Relaxed structures from a DFT study of C on As's site at the Ga core of the Lomer edge dislocation in GaAs (F-43m)

They can include metastable forms and reference structures, such as a clean host or a free molecule. Learned potentials proposed many of the starting structures, and made any amorphous part.

The defect in the dipole's cell (As279CGa280, charge -1), relaxed in r2SCAN:
560
Lattice="19.9079 -20.1493 -2.0116 19.9108 20.1493 1.9971 0 0 16.0337" pbc="T T T"
Ga 19.93 -18.009 -0.009
As 22.009 -16.569 -0.011
As 18.06 -16.512 -0.009
Ga 24.434 -12.299 -0.01
Ga 20.434 -12.248 -0.007
Ga 16.54 -12.134 -0.006
Ga 12.63 -11.972 -0.005
As 26.52 -10.908 -0.014
As 22.455 -10.822 -0.008
As 10.616 -10.666 -0.004
As 14.634 -10.668 -0.006
As 18.527 -10.747 -0.006
Ga 8.625 -6.662 -0.003
Ga 12.594 -6.66 -0.005
Ga 16.482 -6.542 -0.006
Ga 20.361 -6.473 -0.008
Ga 24.376 -6.478 -0.01
Ga 28.468 -6.394 -0.012
Ga 32.584 -6.391 -0.012
As 10.609 -5.354 -0.004
As 6.726 -5.206 -0.004
As 14.487 -5.196 -0.005
As 18.349 -5.028 -0.007
As 22.317 -5.031 -0.009
As 26.357 -4.985 -0.011
As 34.694 -4.982 -0.012
As 30.525 -4.866 -0.012
Ga 11.655 -1.085 -0.004
Ga 9.14 -1.002 -0.004
Ga 15.642 -0.792 -0.007
Ga 1.585 -0.747 -0.001
Ga 5.826 -0.68 -0.002
Ga 19.683 -0.737 -0.008
Ga 23.727 -0.701 -0.009
Ga 37.336 -0.701 -0.014
Ga 27.819 -0.627 -0.011
Ga 33.236 -0.625 -0.013
Ga 7.763 1.494 1.671
As 5.142 -2.168 1.948
As 19.542 -19.409 1.997
Ga 22.257 -15.151 1.993
Ga 18.289 -15.095 1.996
As 24.369 -13.781 1.976
As 20.328 -13.675 1.995
As 16.475 -13.514 1.998
Ga 18.521 -9.35 1.997
Ga 22.453 -9.374 1.995
Ga 26.503 -9.416 1.99
Ga 10.615 -9.321 1.999
Ga 14.621 -9.32 1.999
As 8.606 -8.006 2
As 12.62 -8.002 2
As 16.569 -7.918 1.996
As 20.469 -7.9 1.996
As 24.467 -7.942 1.993
As 28.513 -7.893 1.992
Ga 10.599 -3.981 1.968
Ga 6.837 -3.842 2.006
Ga 14.339 -3.807 1.981
Ga 18.144 -3.612 1.996
Ga 22.124 -3.597 1.996
Ga 26.219 -3.528 1.994
Ga 34.831 -3.525 1.991
Ga 30.525 -3.371 1.993
As 8.769 -2.473 1.962
As 12.393 -2.436 1.952
As 16.097 -2.194 1.992
As 20.044 -2.146 1.996
As 24.057 -2.122 1.995
As 36.993 -2.12 1.99
As 28.222 -2.03 1.994
As 32.827 -2.029 1.991
Ga 13.041 1.973 1.981
Ga 4 2.085 1.985
Ga 17.194 2.106 1.995
Ga 21.201 2.146 1.995
Ga 25.135 2.203 1.995
Ga 35.916 2.205 1.99
Ga 28.795 2.678 1.993
Ga 32.259 2.681 1.992
As 10.674 3.041 1.964
As 6.196 3.397 1.957
As 15.03 3.471 1.996
As 19.116 3.584 1.997
As 23.078 3.636 1.996
As 26.775 3.931 1.993
As 34.278 3.935 1.991
As 30.527 4.278 1.993
Ga 8.607 7.673 1.984
Ga 12.658 7.71 1.999
Ga 16.727 7.868 1.999
Ga 20.713 7.902 1.997
Ga 24.604 8.011 1.995
Ga 28.514 8.176 1.994
As 10.621 9.218 1.998
As 14.645 9.268 2.001
As 18.702 9.342 1.999
As 22.619 9.4 1.995
As 26.508 9.477 1.994
Ga 24.652 13.596 1.994
Ga 16.771 13.68 1.999
Ga 20.783 13.681 1.997
As 18.827 15.123 1.998
As 22.793 15.121 1.996
As 7.688 0.489 3.942
Ga 10.664 4.57 3.939
Ga 19.941 -18.007 4
As 22.035 -16.572 3.999
As 18.067 -16.51 4.001
Ga 20.436 -12.25 3.999
Ga 24.442 -12.317 3.986
Ga 16.542 -12.135 4.002
Ga 12.63 -11.972 4.003
As 26.519 -10.912 3.992
As 22.462 -10.832 3.993
As 10.616 -10.665 4.003
As 14.636 -10.669 4.003
As 18.529 -10.748 4.001
Ga 8.636 -6.655 3.999
Ga 12.582 -6.642 3.994
Ga 16.476 -6.537 3.994
Ga 20.362 -6.476 4.001
Ga 24.377 -6.481 3.998
Ga 28.467 -6.396 3.997
Ga 32.582 -6.392 3.996
As 10.603 -5.321 3.981
As 6.725 -5.214 4.003
As 14.483 -5.187 3.985
As 18.351 -5.031 3.999
As 22.318 -5.033 3.999
As 26.357 -4.986 3.998
As 34.693 -4.982 3.996
As 30.524 -4.867 3.997
Ga 9.374 -1.244 3.988
Ga 11.814 -1.206 3.992
Ga 5.528 -0.862 4.002
Ga 15.663 -0.803 3.998
Ga 1.534 -0.743 4.008
Ga 19.689 -0.74 4.001
Ga 23.728 -0.702 3.999
Ga 37.318 -0.701 3.995
Ga 27.819 -0.626 3.998
Ga 33.23 -0.625 3.996
As 13.481 0.55 3.977
As 3.662 0.68 4.002
As 17.558 0.697 3.999
As 21.59 0.743 4
As 25.625 0.813 4
As 35.424 0.816 3.994
As 29.283 1.34 3.998
As 31.77 1.342 3.997
Ga 6.436 4.845 3.983
Ga 14.851 4.908 3.997
Ga 18.897 5.008 4
Ga 22.859 5.054 4
Ga 26.685 5.306 3.998
Ga 34.372 5.309 3.995
Ga 30.529 5.579 3.997
As 8.607 6.164 3.986
As 12.67 6.203 3.999
As 16.812 6.415 4.004
As 20.824 6.478 4.001
As 24.672 6.633 3.999
As 28.52 6.84 3.998
As 32.536 6.841 3.996
Ga 10.619 10.723 4
Ga 14.651 10.751 4.005
Ga 18.698 10.786 4.003
Ga 22.619 10.795 3.999
Ga 26.518 10.823 3.999
As 16.684 12.22 4.004
As 24.568 12.223 3.998
As 12.631 12.26 4.003
As 20.678 12.256 4
Ga 19.019 16.556 4.001
Ga 23.011 16.555 3.983
As 21.098 18.003 3.999
As 19.547 -19.408 6.005
Ga 18.286 -15.092 6.006
Ga 22.252 -15.15 6.005
As 24.347 -13.756 6.003
As 20.325 -13.673 6.005
As 16.473 -13.512 6.008
Ga 22.459 -9.386 6.003
Ga 26.503 -9.423 6.002
Ga 10.617 -9.318 6.006
Ga 14.618 -9.314 6.003
Ga 18.52 -9.349 6.003
As 8.611 -8.001 6.005
As 12.618 -7.992 6
As 16.569 -7.913 6
As 20.475 -7.907 6.003
As 24.468 -7.946 6.002
As 28.512 -7.896 6.001
Ga 10.611 -4.011 6.003
Ga 6.841 -3.859 6.01
Ga 14.375 -3.843 6.003
Ga 18.154 -3.618 6.004
Ga 22.129 -3.6 6.003
Ga 26.22 -3.529 6.002
Ga 34.827 -3.527 6
Ga 30.524 -3.372 6.001
As 8.782 -2.501 6.008
As 12.431 -2.489 5.997
As 5.105 -2.223 6.019
As 16.108 -2.203 6.001
As 20.05 -2.148 6.004
As 24.06 -2.123 6.003
As 36.985 -2.122 5.999
As 28.223 -2.03 6.002
As 32.824 -2.029 6
Ga 8.176 1.9 5.964
Ga 13.056 1.9 5.996
Ga 4.037 2.08 6.004
Ga 17.183 2.099 6.003
Ga 21.196 2.145 6.004
Ga 25.132 2.204 6.004
Ga 35.919 2.206 5.998
Ga 28.794 2.68 6.002
Ga 32.26 2.681 6
As 10.624 3.09 5.989
As 6.228 3.445 6.007
As 15 3.465 6.004
As 19.104 3.584 6.005
As 23.073 3.637 6.005
As 26.773 3.932 6.003
As 34.281 3.936 6
As 30.527 4.278 6.002
Ga 8.607 7.675 5.993
Ga 12.643 7.697 6.004
Ga 16.72 7.865 6.007
Ga 20.71 7.902 6.005
Ga 24.603 8.011 6.003
Ga 28.515 8.176 6.002
As 10.619 9.217 6.005
As 14.636 9.258 6.008
As 18.697 9.339 6.006
As 22.616 9.399 6.003
As 26.508 9.476 6.003
Ga 24.646 13.594 6.002
Ga 16.77 13.68 6.007
Ga 20.786 13.686 6
As 18.827 15.124 6.005
As 22.796 15.129 5.991
Ga 19.941 -18.007 8.01
As 22.035 -16.572 8.01
As 18.068 -16.511 8.009
Ga 24.441 -12.316 8.02
Ga 20.433 -12.247 8.01
Ga 16.538 -12.129 8.011
Ga 12.63 -11.968 8.012
As 26.518 -10.912 8.012
As 22.461 -10.831 8.013
As 10.617 -10.66 8.012
As 14.632 -10.66 8.011
As 18.526 -10.743 8.01
Ga 8.637 -6.664 8.013
Ga 12.593 -6.657 8.011
Ga 16.488 -6.549 8.01
Ga 20.365 -6.477 8.006
Ga 24.378 -6.482 8.006
Ga 28.467 -6.396 8.006
Ga 32.581 -6.393 8.004
As 10.613 -5.342 8.012
As 6.726 -5.222 8.013
As 14.497 -5.204 8.011
As 18.354 -5.033 8.008
As 22.32 -5.034 8.007
As 26.357 -4.987 8.006
As 34.69 -4.983 8.004
As 30.523 -4.867 8.005
Ga 9.397 -1.232 8.012
Ga 11.832 -1.227 8.013
Ga 5.552 -0.823 8.015
Ga 15.678 -0.818 8.01
Ga 1.534 -0.748 8.016
Ga 19.692 -0.742 8.009
Ga 23.729 -0.702 8.007
Ga 37.318 -0.702 8.003
Ga 27.82 -0.626 8.006
Ga 33.23 -0.625 8.004
As 7.748 0.532 8.014
As 13.488 0.534 8.011
As 3.668 0.686 8.016
As 17.559 0.696 8.009
As 21.59 0.743 8.008
As 25.625 0.814 8.008
As 35.425 0.816 8.003
As 29.283 1.34 8.006
As 31.771 1.343 8.005
Ga 10.618 4.596 8.013
Ga 6.406 4.889 8.014
Ga 14.838 4.902 8.011
Ga 18.891 5.008 8.009
Ga 22.856 5.054 8.009
Ga 26.684 5.308 8.007
Ga 34.371 5.311 8.005
Ga 30.528 5.58 8.006
As 8.586 6.187 8.013
As 12.654 6.195 8.012
As 16.802 6.411 8.011
As 20.82 6.478 8.009
As 24.67 6.633 8.008
As 28.519 6.841 8.007
As 32.535 6.843 8.005
Ga 10.617 10.72 8.012
Ga 14.648 10.747 8.011
Ga 18.697 10.786 8.008
Ga 22.617 10.794 8.007
Ga 26.522 10.827 8.005
As 16.681 12.218 8.01
As 24.566 12.222 8.005
As 12.629 12.258 8.012
As 20.677 12.256 8.004
Ga 22.975 16.52 8.011
Ga 19.01 16.553 8.01
As 21.086 17.999 8.008
As 19.542 -19.409 10.013
Ga 18.288 -15.094 10.013
Ga 22.256 -15.15 10.015
As 24.369 -13.78 10.03
As 20.327 -13.673 10.013
As 16.475 -13.512 10.014
Ga 22.452 -9.374 10.012
Ga 26.502 -9.417 10.014
Ga 10.616 -9.318 10.018
Ga 14.617 -9.314 10.018
Ga 18.518 -9.347 10.017
As 8.61 -8.001 10.022
As 12.617 -7.991 10.023
As 16.567 -7.913 10.021
As 20.469 -7.9 10.013
As 24.466 -7.942 10.012
As 28.513 -7.893 10.011
Ga 10.612 -4.012 10.022
Ga 6.841 -3.86 10.015
Ga 14.375 -3.843 10.02
Ga 18.154 -3.618 10.014
Ga 22.128 -3.6 10.011
Ga 26.22 -3.529 10.01
Ga 34.827 -3.527 10.008
Ga 30.524 -3.372 10.009
As 8.782 -2.501 10.016
As 12.431 -2.489 10.028
As 5.104 -2.224 10.01
As 16.109 -2.203 10.019
As 20.05 -2.148 10.013
As 24.06 -2.123 10.012
As 36.985 -2.122 10.007
As 28.223 -2.031 10.01
As 32.824 -2.029 10.008
Ga 13.056 1.9 10.025
Ga 4.037 2.079 10.028
Ga 17.183 2.099 10.015
Ga 21.196 2.145 10.013
Ga 25.132 2.204 10.012
Ga 35.919 2.206 10.007
Ga 28.794 2.68 10.01
Ga 32.26 2.681 10.009
As 10.624 3.09 10.037
As 6.228 3.445 10.022
As 15 3.465 10.018
As 19.104 3.584 10.014
As 23.073 3.636 10.013
As 26.773 3.932 10.01
As 34.281 3.935 10.008
As 30.527 4.278 10.009
Ga 8.607 7.676 10.033
Ga 12.644 7.697 10.02
Ga 16.722 7.866 10.013
Ga 20.711 7.902 10.013
Ga 24.605 8.015 10.011
Ga 28.516 8.179 10.01
As 10.619 9.218 10.02
As 14.636 9.259 10.014
As 18.699 9.342 10.013
As 22.616 9.4 10.011
As 26.51 9.481 10.011
Ga 24.645 13.589 10.011
Ga 16.767 13.678 10.014
Ga 20.773 13.672 10.013
As 18.822 15.121 10.013
As 22.78 15.107 10.013
Ga 8.176 1.9 10.065
Ga 19.93 -18.009 12.019
As 22.008 -16.569 12.018
As 18.06 -16.511 12.018
Ga 24.434 -12.299 12.016
Ga 20.434 -12.247 12.017
Ga 16.54 -12.134 12.018
Ga 12.63 -11.971 12.02
As 26.52 -10.908 12.018
As 22.454 -10.821 12.015
As 10.616 -10.665 12.021
As 14.635 -10.668 12.018
As 18.527 -10.747 12.019
Ga 8.636 -6.656 12.027
Ga 12.582 -6.643 12.029
Ga 16.476 -6.537 12.028
Ga 20.36 -6.474 12.018
Ga 24.375 -6.478 12.015
Ga 28.468 -6.394 12.015
Ga 32.584 -6.391 12.013
As 10.603 -5.321 12.044
As 6.725 -5.215 12.023
As 14.483 -5.187 12.038
As 18.349 -5.029 12.02
As 22.317 -5.031 12.017
As 26.357 -4.985 12.015
As 34.694 -4.982 12.013
As 30.525 -4.866 12.014
Ga 9.374 -1.244 12.036
Ga 11.814 -1.206 12.034
Ga 5.528 -0.863 12.028
Ga 15.663 -0.803 12.021
Ga 1.534 -0.743 12.024
Ga 19.689 -0.74 12.017
Ga 23.728 -0.702 12.016
Ga 37.318 -0.702 12.011
Ga 27.819 -0.626 12.014
Ga 33.23 -0.625 12.013
As 13.481 0.55 12.044
As 3.662 0.679 12.031
As 17.558 0.697 12.019
As 21.59 0.742 12.016
As 25.625 0.813 12.016
As 35.424 0.816 12.011
As 29.283 1.34 12.014
As 31.77 1.342 12.013
Ga 6.435 4.845 12.046
Ga 14.851 4.909 12.025
Ga 18.897 5.008 12.018
Ga 22.86 5.054 12.017
Ga 26.686 5.307 12.015
Ga 34.372 5.31 12.012
Ga 30.529 5.58 12.013
As 8.607 6.164 12.041
As 12.67 6.203 12.024
As 16.812 6.415 12.017
As 20.824 6.479 12.017
As 24.673 6.634 12.014
As 28.521 6.841 12.013
As 32.536 6.843 12.012
Ga 10.619 10.723 12.025
Ga 14.651 10.75 12.018
Ga 18.698 10.786 12.02
Ga 22.617 10.794 12.017
Ga 26.522 10.827 12.017
As 16.684 12.22 12.018
As 24.567 12.222 12.017
As 12.631 12.26 12.021
As 20.678 12.256 12.022
Ga 22.974 16.519 12.015
Ga 19.01 16.552 12.018
As 21.086 17.998 12.018
As 7.688 0.488 12.086
Ga 10.665 4.57 12.087
As 19.577 -19.417 14.022
Ga 18.284 -15.094 14.022
Ga 22.247 -15.146 14.021
As 24.344 -13.75 14.02
As 20.321 -13.67 14.021
As 16.472 -13.513 14.023
Ga 18.521 -9.35 14.023
Ga 22.453 -9.374 14.02
Ga 26.501 -9.414 14.019
Ga 10.615 -9.321 14.026
Ga 14.621 -9.321 14.023
As 8.607 -8.006 14.027
As 12.62 -8.002 14.023
As 16.569 -7.918 14.026
As 20.469 -7.9 14.022
As 24.466 -7.94 14.02
As 28.514 -7.892 14.018
Ga 6.837 -3.842 14.019
Ga 14.339 -3.807 14.043
Ga 18.143 -3.611 14.023
Ga 22.124 -3.597 14.021
Ga 26.219 -3.528 14.019
Ga 34.832 -3.525 14.018
Ga 30.525 -3.371 14.018
As 16.096 -2.194 14.028
As 20.043 -2.146 14.022
As 24.057 -2.122 14.02
As 36.993 -2.121 14.016
As 28.223 -2.03 14.019
As 32.827 -2.029 14.017
Ga 13.042 1.974 14.041
Ga 3.999 2.085 14.047
Ga 17.194 2.106 14.023
Ga 21.201 2.146 14.021
Ga 25.135 2.203 14.02
Ga 35.915 2.205 14.015
Ga 28.796 2.679 14.018
Ga 32.259 2.681 14.017
As 15.03 3.471 14.025
As 19.116 3.585 14.022
As 23.078 3.636 14.021
As 26.775 3.932 14.019
As 34.278 3.935 14.016
As 30.527 4.278 14.017
Ga 8.607 7.673 14.042
Ga 12.658 7.71 14.025
Ga 16.726 7.867 14.022
Ga 20.713 7.902 14.021
Ga 24.604 8.011 14.019
Ga 28.515 8.176 14.018
As 10.621 9.218 14.028
As 14.645 9.268 14.022
As 18.701 9.341 14.023
As 22.618 9.4 14.021
As 26.509 9.476 14.019
Ga 24.646 13.594 14.02
Ga 16.771 13.679 14.024
Ga 20.786 13.685 14.027
As 18.827 15.123 14.023
As 22.796 15.129 14.034
Ga 10.599 -3.981 14.058
As 8.768 -2.473 14.063
As 12.393 -2.436 14.074
As 5.141 -2.169 14.082
As 10.673 3.04 14.062
As 6.196 3.397 14.071
Ga 7.764 1.494 14.357
C 7.637 0.39 16.031
As 13.464 0.558 16.027
As 3.749 0.651 16.033
As 17.551 0.697 16.026
As 21.588 0.742 16.025
As 25.625 0.813 16.025
As 35.435 0.813 16.019
As 29.285 1.339 16.022
As 31.773 1.342 16.021
Ga 10.73 4.57 16.029
Ga 6.396 4.886 16.031
Ga 14.865 4.915 16.028
Ga 18.903 5.009 16.026
Ga 22.862 5.054 16.025
Ga 26.686 5.306 16.023
Ga 34.37 5.309 16.021
Ga 30.528 5.579 16.022
As 8.614 6.15 16.03
As 12.694 6.226 16.029
As 16.822 6.42 16.027
As 20.829 6.479 16.026
As 24.674 6.633 16.024
As 28.52 6.84 16.023
As 32.535 6.842 16.021
Ga 10.621 10.724 16.029
Ga 14.653 10.752 16.028
Ga 18.698 10.786 16.027
Ga 22.619 10.795 16.025
Ga 26.519 10.823 16.023
As 16.685 12.221 16.028
As 24.568 12.223 16.025
As 12.632 12.262 16.029
As 20.679 12.256 16.027
Ga 19.019 16.555 16.028
Ga 23.01 16.554 16.043
As 21.098 18.002 16.027
